Relaxed structures from a DFT study of these cases:
- an O vacancy with added 2 H near the interface of amorphous HfO2 on amorphous In3GaZn2O8
- an O vacancy near the interface of amorphous HfO2 on amorphous In3GaZn2O8

They can include metastable forms and reference structures, such as a clean host or a free molecule. Learned potentials proposed many of the starting structures, and made any amorphous part.

A periodic cell (Ga10H2Hf40In30O159Zn20, charge +1, net moment 1 μB), relaxed in r2SCAN:
261
Lattice="11 0 0 0 11 0 0 0 26.6804" pbc="T T T"
O 7.928 1.012 0.008
O 5.151 3.335 0.045
O 4.318 5.838 0.343
In 1.721 9.171 0.289
H 2.113 1.437 0.432
H 4.41 0.306 0.603
Ga 0.783 4.178 0.716
O 3.612 8.436 0.684
O 10.357 5.473 0.896
In 9.604 1.894 0.98
Zn 4.716 1.821 1.114
O 0.302 7.793 1.152
O 6.74 9.887 1.26
O 7.03 5.434 1.395
Zn 6.858 7.49 1.568
In 9.782 9.383 1.828
Zn 5.685 4.14 1.94
O 1.899 5.165 1.932
O 0.785 10.245 1.877
Zn 7.163 0.591 2.025
O 0.429 2.844 2.018
In 3.637 6.607 2.106
In 4.811 9.637 2.123
In 1.724 1.135 2.197
O 8.665 7.609 2.309
O 9.142 0.317 2.425
O 6.256 2.294 2.436
In 8.802 5.264 2.421
Ga 0.689 6.496 2.464
O 3.472 2.274 2.609
O 8.972 3.183 2.833
O 5.317 7.703 2.841
O 3.109 10.537 3.034
O 2.083 7.45 3.246
Zn 3 3.968 3.349
O 4.629 5.074 3.336
O 5.76 10.839 3.633
O 10.484 5.857 3.685
In 1.552 9.344 3.787
Zn 4.248 1.008 3.925
Zn 7.474 2.439 3.941
In 10.92 3.533 4.016
O 10.356 9.205 3.974
O 0.65 1.324 4.234
O 7.837 5.642 4.33
In 9.865 0.222 4.498
In 9.098 7.502 4.533
In 5.715 6.538 4.652
O 1.81 4.056 4.821
O 7.95 0.766 4.979
O 7.142 8.076 5.074
In 6.574 9.983 5.353
O 3.444 1.425 5.578
O 7.005 3.123 5.741
O 9.775 3.67 5.71
O 3.79 6.938 5.682
O 1.842 9.346 5.837
Ga 8.11 4.642 5.877
In 1.487 1.17 6.247
In 2.583 5.312 6.27
O 6.178 5.45 6.415
O 4.7 9.763 6.396
O 10.61 0.089 6.506
O 9.852 7.909 6.468
Ga 3.344 8.493 6.577
Zn 5.483 3.608 6.897
Zn 0.22 9.186 6.929
Ga 4.205 0.457 6.965
In 7.618 1.446 7.008
O 7.421 10.389 7.228
O 5.53 1.64 7.437
O 3.825 4.248 7.533
O 8.729 5.319 7.496
O 1.009 5.534 7.545
In 10.555 3.994 7.721
O 2.677 0.33 7.948
O 0.829 2.282 7.935
Ga 9.112 7.079 7.892
O 9.066 2.351 8.116
Zn 6.376 6.06 8.214
O 2.858 8.084 8.311
In 10.303 0.592 8.574
O 7.511 7.575 8.734
O 6.309 4.084 8.828
O 0.452 9.754 8.828
Zn 1.445 6.759 9.019
In 6.99 9.674 9.102
O 10.366 7.04 9.258
Zn 2.109 1.938 9.367
Zn 5.407 1.325 9.473
In 2.59 9.8 9.528
In 4.316 4.466 9.631
O 4.95 10.399 9.593
O 7.273 1.228 9.7
O 9.021 10.044 9.734
In 8.002 3.379 9.778
O 10.04 4.257 9.818
O 3.962 2.447 9.893
O 5.279 6.426 9.854
O 2.643 5.669 10.249
Ga 10.473 8.809 10.246
O 10.425 1.21 10.53
O 1.284 8.028 10.698
O 2.291 0.456 10.753
Ga 9.795 5.927 10.778
In 7.01 7.074 11.032
In 3.771 7.206 11.12
In 8.515 0.575 11.25
O 1.646 2.973 11.199
O 8.002 5.267 11.172
O 6.609 9.094 11.165
O 9.154 7.676 11.337
In 10.599 3.045 11.607
O 3.508 9.162 11.595
Ga 5.12 10.135 11.572
O 8.488 2.698 11.779
Zn 0.752 0.393 11.867
In 3.546 1.927 11.941
O 4.063 4.092 12.073
In 2.025 4.804 12.116
O 10.797 9.704 12.083
O 5.421 0.9 12.218
O 10.866 5.259 12.18
O 5.398 6.773 12.556
In 1.344 8.358 12.784
Zn 8.056 4.225 12.911
O 8.056 10.698 13.033
In 9.139 8.808 13.118
O 10.809 1.52 13.162
O 2.596 6.606 13.181
Ga 4.989 5.107 13.266
O 2.6 0.995 13.571
O 5.199 9.858 13.657
O 6.398 4.09 13.791
O 10.716 7.519 13.882
O 1.228 3.936 13.962
Zn 5.88 8.06 13.994
O 7.729 7.696 14.066
Hf 6.367 0.416 14.216
Zn 3.379 10.368 14.334
O 9.207 4.603 14.412
Hf 10.982 5.605 14.385
Zn 9.782 0.721 14.675
Hf 1.19 2.038 14.697
O 2.242 8.77 14.679
O 4.322 5.292 15.001
O 5.208 1.922 15.086
Hf 3.158 6.995 15.343
O 8.094 0.407 15.398
O 0.49 10.953 15.373
Zn 8.296 6.713 15.568
O 10.427 2.421 15.662
O 4.914 7.981 15.677
Hf 5.831 3.885 15.765
O 1.501 5.932 15.829
O 2.474 2.374 16.224
O 5.862 10.742 16.155
O 10.012 5.955 16.263
O 3.117 10.715 16.282
O 7.499 2.791 16.364
Hf 9.259 3.87 16.427
O 6.971 5.435 16.381
Hf 1.361 9.739 16.655
Hf 4.357 1.181 16.84
O 7.673 7.936 17.055
Hf 5.849 8.937 17.205
Hf 7.831 0.908 17.317
O 4.671 3.398 17.343
O 2.544 7.83 17.293
O 10.827 8.283 17.371
O 0.167 4.102 17.578
Hf 0.667 6.414 17.658
O 9.529 10.664 17.666
Hf 2.047 3.304 17.914
O 9.268 2.06 18.247
O 8.642 4.63 18.218
O 5.975 1.264 18.285
Hf 9.074 8.79 18.347
Hf 7.089 6.007 18.351
O 5.326 7.37 18.408
O 4.53 9.907 18.513
O 7.272 10.031 18.518
O 1.324 10.654 18.469
O 3.386 1.857 18.667
O 2.223 5.178 18.707
O 0.914 2.124 19.12
Hf 10.522 0.542 19.238
Hf 3.597 8.144 19.283
Hf 5.263 2.966 19.409
Hf 10.083 3.653 19.419
O 6.006 4.789 19.364
O 10.698 5.851 19.489
O 8.371 7.156 19.486
O 1.486 7.697 19.707
O 10.037 9.456 20.028
Hf 2.55 0.631 20.085
Hf 5.997 10.737 20.052
O 6.84 2.337 20.483
Hf 1.56 5.766 20.617
O 4.551 1.025 20.717
O 9.849 1.917 20.71
O 8.74 4.443 20.732
O 3.652 6.634 20.653
O 2.779 9.653 20.7
O 5.213 9.07 20.882
O 0.692 0.15 20.999
O 0.511 3.996 21.017
O 4.29 3.645 21.095
Hf 9.344 6.295 21.122
Hf 0.76 9.049 21.195
O 7.439 10.674 21.405
O 2.329 1.9 21.71
O 0.149 6.951 21.879
Hf 7.54 3.366 21.968
Hf 0.347 2.138 22.076
Hf 4.45 5.443 22.137
O 8.122 7.604 22.065
O 6.462 5.081 22.339
O 2.323 5.571 22.494
Hf 4.034 8.999 22.512
Hf 4.166 2.163 22.623
Hf 8.345 9.523 22.647
O 2.068 8.489 22.801
O 10.352 9.41 22.842
O 4.152 10.993 23.041
O 8.882 5.343 23.065
O 5.038 7.241 23.116
O 6.211 2.233 23.264
O 8.919 2.535 23.289
O 4.106 4.027 23.6
O 0.508 0.776 23.69
Hf 7.228 6.561 23.68
O 0.456 3.271 23.797
Hf 1.412 6.805 23.779
O 7.274 8.647 24.156
O 8.652 10.837 24.342
Hf 9.74 4.146 24.491
O 3.229 1.864 24.594
Hf 7.547 1.639 24.722
O 4.083 9.055 24.662
Hf 10.729 10.27 24.737
O 10.991 5.82 24.866
Hf 3.985 0.018 25.032
O 5.773 5.696 24.972
O 2.92 6.324 24.971
O 6.03 0.175 25.208
O 0.531 8.331 25.221
Hf 1.181 1.915 25.315
O 8.01 3.484 25.445
O 8.423 6.293 25.432
O 1.992 10.641 25.508
Hf 3.866 4.375 25.572
Hf 4.636 7.349 25.603
Hf 7.345 9.76 25.963
O 10.75 0.644 26.235
O 10.583 3.179 26.214
O 2.088 3.725 26.159
Zn 6.996 4.888 26.247
Hf 10.107 7.047 26.213
O 6.325 8.022 26.439
O 9.292 9.078 26.385

A periodic cell (Ga10H2Hf40In30O159Zn20, charge +4), relaxed in r2SCAN:
261
Lattice="11 0 0 0 11 0 0 0 26.6804" pbc="T T T"
O 7.391 0.58 0.097
O 6.083 8.566 0.2
In 1.662 9.213 0.23
H 5.775 0.38 0.269
O 4.369 5.71 0.316
O 4.793 0.285 0.452
O 3.445 8.254 0.636
Ga 0.9 4.122 0.79
In 9.566 1.965 0.921
O 10.513 5.456 0.968
Zn 4.849 2.262 1.134
O 0.326 7.818 1.139
O 7.001 5.282 1.458
Zn 6.81 7.268 1.568
O 8.73 7.482 1.662
In 9.8 9.348 1.812
In 4.7 9.474 1.897
O 0.76 10.245 1.89
O 0.499 2.68 1.964
O 1.932 5.074 2.044
In 3.645 6.446 2.1
Zn 7.203 0.598 2.2
O 9.121 0.293 2.317
In 1.741 1.03 2.323
In 8.884 5.29 2.365
Ga 0.714 6.48 2.439
O 3.461 2.226 2.458
O 6.24 2.303 2.628
O 9.027 3.169 2.701
Zn 6.048 4.208 2.715
O 5.295 7.617 2.778
O 3.144 10.462 2.953
O 2.12 7.402 3.208
O 5.891 10.618 3.248
Zn 3.043 3.823 3.47
O 4.575 5.048 3.531
O 10.48 5.941 3.691
Zn 4.4 0.898 3.755
In 1.577 9.266 3.775
O 10.302 9.103 3.905
Zn 7.74 2.486 4.049
In 10.955 3.435 4.015
O 0.642 1.248 4.231
O 7.812 5.574 4.207
In 9.886 0.102 4.557
In 5.696 6.637 4.732
In 9.212 7.384 4.704
O 7.267 8.121 4.721
O 7.949 0.698 4.888
O 1.803 3.932 4.879
In 6.643 9.954 5.263
O 3.507 1.322 5.37
O 9.704 3.614 5.597
O 7.004 3.103 5.726
O 3.771 6.935 5.663
O 1.837 9.316 5.796
Ga 8.023 4.673 5.885
In 1.554 1.175 6.235
O 4.731 9.726 6.179
In 2.587 5.286 6.308
O 6.306 5.568 6.387
O 10.663 0.07 6.502
O 9.853 7.993 6.555
Ga 3.352 8.492 6.551
Ga 4.252 0.416 6.83
Zn 5.468 3.591 6.929
In 7.592 1.425 7.04
Zn 0.303 9.185 7.011
O 7.433 10.344 7.155
O 5.526 1.571 7.396
O 8.851 5.344 7.402
O 0.961 5.577 7.483
O 3.814 4.259 7.552
In 10.566 3.989 7.672
O 2.741 0.291 7.832
O 0.871 2.282 7.905
Ga 9.144 7.072 7.955
O 9.095 2.348 8.064
Zn 6.336 6.084 8.216
O 2.864 8.106 8.274
In 10.329 0.601 8.566
O 7.532 7.564 8.742
O 6.337 4.095 8.791
O 0.508 9.788 8.859
Zn 1.465 6.743 9.01
In 7.024 9.666 9.077
O 10.416 7.051 9.286
Zn 5.389 1.288 9.418
Zn 2.123 1.989 9.376
In 2.648 9.816 9.523
O 7.28 1.206 9.616
In 4.327 4.468 9.624
O 4.962 10.36 9.571
O 9.055 10.043 9.696
In 8.019 3.387 9.752
O 10.048 4.263 9.79
O 3.99 2.445 9.89
O 5.284 6.434 9.864
O 2.653 5.671 10.246
Ga 10.516 8.82 10.264
O 10.429 1.214 10.516
O 2.318 0.476 10.726
O 1.347 8.046 10.708
Ga 9.812 5.929 10.784
In 7.023 7.084 11.04
In 3.767 7.22 11.122
In 8.503 0.574 11.206
O 1.662 2.972 11.196
O 8.017 5.274 11.16
O 6.658 9.114 11.158
O 9.176 7.681 11.339
In 10.609 3.045 11.581
O 3.545 9.178 11.624
Ga 5.157 10.129 11.563
O 8.492 2.691 11.743
Zn 0.765 0.401 11.83
In 3.582 1.916 11.941
O 4.08 4.09 12.071
In 2.046 4.802 12.11
O 10.818 9.712 12.08
O 5.461 0.885 12.214
O 10.884 5.251 12.177
O 5.406 6.788 12.565
In 1.369 8.382 12.797
Zn 8.08 4.221 12.881
O 8.076 10.723 13.01
In 9.148 8.821 13.108
O 10.854 1.531 13.157
Ga 5.02 5.108 13.245
O 2.605 6.612 13.207
O 2.655 1.01 13.608
O 5.229 9.861 13.7
O 6.429 4.089 13.774
O 10.734 7.529 13.883
O 1.257 3.952 13.966
Zn 5.884 8.054 14.028
O 7.74 7.717 14.069
Hf 6.408 0.397 14.203
O 9.216 4.623 14.397
Hf -0.001 5.611 14.359
Zn 3.409 10.371 14.379
Zn 9.812 0.738 14.652
Hf 1.213 2.055 14.684
O 2.253 8.787 14.721
O 4.368 5.287 14.998
O 5.232 1.92 15.072
Hf 3.186 6.973 15.317
O 8.149 0.321 15.391
O 0.542 10.996 15.403
Zn 8.307 6.707 15.539
O 10.436 2.433 15.677
Hf 5.867 3.873 15.73
O 4.916 7.993 15.719
O 1.52 5.923 15.828
O 5.899 10.761 16.215
O 2.498 2.374 16.251
O 7.533 2.741 16.341
O 10.022 5.945 16.268
Hf 9.251 3.875 16.393
O 7.047 5.38 16.379
O 3.185 10.678 16.389
Hf 1.367 9.746 16.651
Hf 4.387 1.218 16.813
O 7.669 7.902 17.062
Hf 7.863 0.86 17.288
O 2.556 7.788 17.309
O 10.86 8.252 17.333
Hf 5.884 8.937 17.261
O 4.751 3.4 17.366
O 0.143 4.083 17.608
Hf 0.644 6.367 17.617
O 9.602 10.639 17.676
Hf 1.992 3.248 17.941
O 8.652 4.577 18.24
O 5.994 1.267 18.308
Hf 7.1 5.964 18.348
Hf 9.111 8.763 18.301
O 9.212 1.978 18.385
O 5.329 7.275 18.385
O 7.314 10.033 18.49
O 1.387 10.572 18.539
O 3.39 1.853 18.69
O 2.224 5.138 18.718
O 4.684 9.761 18.807
O 0.85 2.052 19.127
Hf 3.544 8.034 19.145
Hf 10.473 0.473 19.337
Hf 5.242 2.962 19.392
Hf 10.066 3.61 19.425
O 6.121 4.722 19.481
O 10.703 5.834 19.522
O 8.371 7.131 19.468
O 1.497 7.669 19.747
Hf 2.615 0.521 20.05
O 10.153 9.317 19.963
Hf 6.247 10.972 20.11
O 6.8 2.168 20.539
Hf 1.562 5.732 20.602
O 3.717 6.637 20.614
O 4.569 1.012 20.756
O 9.865 1.931 20.836
O 8.756 4.43 20.791
O 2.979 9.543 20.763
O 0.756 0.082 21.035
O 0.561 3.966 21.016
O 8.057 10.793 20.955
O 4.297 3.673 21.099
Hf 9.347 6.312 21.102
Hf 0.777 8.995 21.188
O 2.353 1.897 21.611
O 5.898 9.659 21.779
Hf 7.503 3.356 21.925
O 0.144 6.957 21.918
Hf 0.429 2.135 22.037
O 8.024 7.57 22.033
Hf 4.448 5.49 22.116
O 6.463 5.065 22.422
Hf 8.026 9.537 22.429
O 2.337 5.625 22.501
Hf 4.105 2.18 22.587
Hf 4.038 9.117 22.585
O 10.085 9.398 22.78
O 2.007 8.556 22.874
O 3.972 0.072 23.132
O 8.965 5.405 23.105
O 4.882 7.285 23.213
O 6.152 2.226 23.277
O 8.681 2.705 23.486
O 4.105 4.082 23.591
O 0.584 0.666 23.717
Hf 7.304 6.487 23.703
O 0.326 3.233 23.794
Hf 1.381 6.848 23.755
H 5.819 10.893 23.817
O 7.193 8.511 24.242
O 8.42 10.896 24.227
O 3.111 1.948 24.525
Hf 9.684 4.224 24.631
Hf 10.442 10.265 24.559
O 5.955 0.052 24.772
Hf 7.39 1.748 24.784
O 3.872 9.158 24.783
O 0.006 5.89 24.945
O 2.897 6.326 25.017
O 5.868 5.838 25.071
Hf 3.814 0.153 25.173
O 0.488 8.511 25.22
Hf 1.062 1.951 25.273
Hf 3.87 4.296 25.538
O 8.463 6.049 25.524
Hf 4.53 7.351 25.565
Hf 7.378 9.697 25.819
O 8.192 3.243 25.929
O 10.494 0.732 26.089
O 2.111 0.189 26.244
O 5.386 3.08 26.18
O 10.707 3.265 26.24
O 2.234 3.48 26.345
Zn 6.829 4.653 26.334
Hf 10.053 7.062 26.317
O 9.239 9.118 26.275

A periodic cell (Ga10H2Hf40In30O159Zn20, charge +4), relaxed in r2SCAN:
261
Lattice="11 0 0 0 11 0 0 0 26.6804" pbc="T T T"
O 7.646 0.704 0.049
O 6.06 8.53 0.123
O 4.337 5.678 0.303
In 1.65 9.226 0.29
O 4.731 0.157 0.479
O 3.409 8.204 0.671
Ga 0.804 4.094 0.797
In 9.552 1.835 0.972
O 10.461 5.444 0.954
Zn 4.877 2.014 1.104
O 0.315 7.815 1.177
O 6.971 5.279 1.44
Zn 6.796 7.273 1.544
O 8.713 7.465 1.654
In 9.779 9.317 1.843
In 4.677 9.505 1.869
O 0.73 10.262 1.913
O 0.473 2.645 1.975
O 1.901 5.058 2.006
Zn 7.115 0.557 2.053
In 3.62 6.448 2.107
O 9.05 0.222 2.377
In 1.737 1.023 2.401
In 8.844 5.253 2.364
Ga 0.697 6.452 2.449
O 3.467 2.194 2.465
O 6.249 2.281 2.582
Zn 5.949 4.155 2.598
O 9.008 3.134 2.711
O 5.286 7.627 2.748
O 3.111 10.423 3.006
O 2.094 7.356 3.252
O 5.881 10.623 3.253
Zn 3.017 3.811 3.423
O 4.559 5.042 3.501
O 10.46 5.896 3.682
Zn 4.38 0.864 3.778
In 1.558 9.224 3.808
O 10.303 9.071 3.93
Zn 7.676 2.435 4.018
In 10.925 3.435 4.026
O 7.827 5.592 4.224
O 0.603 1.249 4.263
In 9.856 0.076 4.571
In 5.703 6.623 4.707
In 9.196 7.354 4.712
O 7.258 8.123 4.717
O 1.793 3.94 4.847
O 7.935 0.694 4.928
In 6.631 9.952 5.261
O 3.481 1.311 5.383
O 9.707 3.626 5.629
O 6.994 3.095 5.711
O 3.78 6.926 5.66
O 1.832 9.297 5.828
Ga 8.02 4.656 5.886
O 4.723 9.724 6.188
In 1.534 1.146 6.251
In 2.582 5.274 6.285
O 6.298 5.559 6.377
O 10.645 0.043 6.515
O 9.844 7.967 6.561
Ga 3.359 8.475 6.562
Ga 4.242 0.412 6.837
Zn 5.462 3.588 6.913
In 7.586 1.42 7.036
Zn 0.287 9.162 7.023
O 7.416 10.335 7.165
O 5.518 1.568 7.396
O 8.825 5.327 7.427
O 3.805 4.249 7.54
O 0.965 5.567 7.478
In 10.562 3.984 7.677
O 2.736 0.288 7.851
O 0.859 2.268 7.914
Ga 9.139 7.055 7.965
O 9.085 2.338 8.074
Zn 6.34 6.075 8.206
O 2.882 8.093 8.291
In 10.316 0.591 8.572
O 6.332 4.087 8.787
O 7.53 7.556 8.756
O 0.506 9.779 8.867
Zn 1.47 6.734 9.002
In 7.021 9.662 9.082
O 10.421 7.043 9.29
Zn 5.384 1.283 9.413
Zn 2.124 1.977 9.374
In 2.645 9.81 9.527
O 7.272 1.202 9.628
In 4.324 4.463 9.607
O 4.955 10.355 9.585
O 9.053 10.036 9.704
In 8.015 3.384 9.753
O 10.05 4.257 9.795
O 3.988 2.442 9.889
O 5.286 6.426 9.858
O 2.656 5.666 10.244
Ga 10.518 8.813 10.268
O 10.429 1.206 10.523
O 2.323 0.469 10.735
O 1.358 8.041 10.709
Ga 9.817 5.924 10.787
In 7.026 7.08 11.03
In 3.772 7.223 11.103
In 8.499 0.571 11.208
O 1.666 2.969 11.197
O 8.021 5.271 11.162
O 6.659 9.111 11.164
O 9.182 7.676 11.343
In 10.613 3.041 11.576
O 3.548 9.171 11.649
Ga 5.159 10.128 11.568
O 8.496 2.69 11.748
Zn 0.766 0.398 11.83
In 3.586 1.916 11.938
O 4.086 4.086 12.074
In 2.055 4.8 12.107
O 10.826 9.708 12.084
O 5.467 0.884 12.224
O 10.892 5.249 12.18
O 5.409 6.79 12.562
In 1.385 8.386 12.796
Zn 8.095 4.223 12.884
O 8.084 10.722 13.015
In 9.157 8.819 13.108
O 10.871 1.535 13.161
Ga 5.029 5.109 13.238
O 2.604 6.61 13.217
O 2.674 1.016 13.615
O 5.243 9.864 13.711
O 6.442 4.098 13.777
O 10.748 7.531 13.886
O 1.278 3.956 13.969
Zn 5.891 8.052 14.025
O 7.749 7.731 14.085
Hf 6.419 0.403 14.198
O 9.231 4.63 14.401
Hf 0.017 5.614 14.355
Zn 3.424 10.375 14.374
Zn 9.829 0.748 14.648
Hf 1.232 2.062 14.684
O 2.264 8.793 14.727
O 4.383 5.294 14.996
O 5.251 1.932 15.082
Hf 3.198 6.975 15.311
O 0.555 0.003 15.408
O 8.165 0.344 15.389
Zn 8.329 6.717 15.543
O 10.459 2.445 15.679
Hf 5.881 3.889 15.731
O 4.924 8.002 15.724
O 1.539 5.921 15.832
O 5.922 10.775 16.223
O 2.52 2.378 16.254
O 7.55 2.76 16.346
O 10.042 5.954 16.267
Hf 9.275 3.882 16.396
O 7.059 5.399 16.38
O 3.204 10.691 16.384
Hf 1.39 9.756 16.645
Hf 4.406 1.229 16.816
O 7.689 7.918 17.074
Hf 7.885 0.879 17.281
O 2.557 7.789 17.312
O 10.872 8.264 17.343
Hf 5.896 8.951 17.258
O 4.755 3.426 17.368
O 0.178 4.101 17.615
Hf 0.659 6.38 17.612
O 9.615 10.65 17.678
Hf 2.034 3.276 17.934
O 8.678 4.6 18.237
O 6.018 1.296 18.312
Hf 7.123 5.984 18.343
Hf 9.128 8.779 18.311
O 9.255 2.003 18.355
O 5.341 7.283 18.38
O 7.328 10.053 18.502
O 1.412 10.59 18.535
O 3.424 1.879 18.703
O 2.259 5.168 18.732
O 4.675 9.771 18.783
O 0.908 2.067 19.122
Hf 3.562 8.04 19.132
Hf 10.517 0.495 19.316
Hf 5.262 2.997 19.396
Hf 10.093 3.626 19.423
O 6.141 4.747 19.479
O 10.725 5.853 19.527
O 8.388 7.149 19.479
O 1.52 7.693 19.784
Hf 2.627 0.557 20.048
O 10.175 9.337 19.976
Hf 6.296 0.022 20.102
O 6.814 2.206 20.541
Hf 1.575 5.747 20.602
O 3.765 6.696 20.655
O 4.581 1.006 20.784
O 9.91 1.937 20.796
O 8.769 4.44 20.778
O 2.995 9.564 20.768
O 0.78 0.095 21.034
O 0.572 3.982 21.024
O 8.077 10.85 20.984
O 4.331 3.695 21.124
Hf 9.356 6.32 21.105
Hf 0.776 9.018 21.218
O 2.365 1.901 21.652
O 5.938 9.63 21.69
Hf 7.5 3.41 21.934
O 0.156 6.971 21.932
Hf 0.425 2.147 22.055
O 8.066 7.595 22.05
Hf 4.454 5.524 22.158
O 6.462 5.125 22.439
Hf 8.091 9.564 22.437
O 2.339 5.631 22.499
Hf 4.128 9.172 22.455
Hf 4.126 2.188 22.604
O 10.136 9.394 22.773
O 2.048 8.585 22.961
O 8.948 5.399 23.088
O 4.052 0.045 23.213
O 6.171 2.248 23.273
O 4.841 7.367 23.266
O 8.748 2.671 23.399
O 4.103 4.086 23.602
O 0.554 0.679 23.711
Hf 7.325 6.549 23.734
O 0.341 3.249 23.814
Hf 1.352 6.819 23.758
H 5.797 10.943 23.853
O 7.212 8.596 24.228
O 8.466 10.895 24.203
H 2.771 9.009 24.375
O 3.152 1.995 24.591
Hf 9.674 4.239 24.605
Hf 10.452 10.253 24.59
Hf 7.458 1.762 24.737
O 5.987 0.078 24.803
O 3.624 9.168 24.878
O 0 5.875 24.961
O 2.87 6.312 25.011
O 5.869 5.874 25.065
O 0.497 8.494 25.246
Hf 3.859 0.261 25.311
Hf 1.012 1.928 25.294
Hf 3.783 4.228 25.546
O 8.461 6.18 25.478
Hf 4.514 7.287 25.621
O 8.077 3.403 25.723
Hf 7.354 9.763 25.846
O 10.527 0.673 26.112
O 2.057 0.157 26.168
O 5.293 3.08 26.237
O 10.582 3.193 26.257
O 2.12 3.474 26.334
Zn 6.705 4.633 26.333
Hf 10.042 7.08 26.33
O 9.223 9.133 26.283
